Relaxed crystal structures

CaLaPt2 (Amm2), relaxed in r2SCAN:
{"group": "Amm2", "cell": {"a": 4.42, "b": 3.989, "c": 10.887}, "sites": [["Ca", "2a", 0, 0, 0], ["La", "2b", 0.5, 0, 0.2799], ["Pt", "2a", 0, 0, 0.721], ["Pt", "2b", 0.5, 0, 0.5539]]}

La2Pt3Si (P21/m), relaxed in r2SCAN:
{"group": "P2_1/m", "cell": {"a": 7.421, "b": 4.382, "c": 7.943, "beta": 90.77}, "sites": [["La", "2e", 0.0064, 0.25, 0.729], ["La", "2e", 0.4916, 0.25, 0.8057], ["Si", "2e", 0.3187, 0.25, 0.4309], ["Pt", "2e", 0.7813, 0.25, 0.089], ["Pt", "2e", 0.2254, 0.25, 0.1374], ["Pt", "2e", 0.6821, 0.25, 0.4405]]}

LaAc4Pt4 (C2/m), relaxed in r2SCAN:
{"group": "C2/m", "cell": {"a": 14.391, "b": 4.388, "c": 10.681, "beta": 119.56}, "sites": [["La", "2a", 0, 0, 0], ["Ac", "4i", 0.2028, 0, 0.8106], ["Ac", "4i", 0.3915, 0, 0.606], ["Pt", "4i", 0.2038, 0, 0.2992], ["Pt", "4i", 0.4056, 0, 0.103]]}

LaAc4Pt4 (C2/m), relaxed in r2SCAN:
{"group": "C2/m", "cell": {"a": 11.796, "b": 4.093, "c": 11.573, "beta": 106.71}, "sites": [["La", "2a", 0, 0, 0], ["Ac", "4i", 0.1051, 0, 0.3967], ["Ac", "4i", 0.2192, 0, 0.8089], ["Pt", "4i", 0.503, 0, 0.1873], ["Pt", "4i", 0.6242, 0, 0.6063]]}
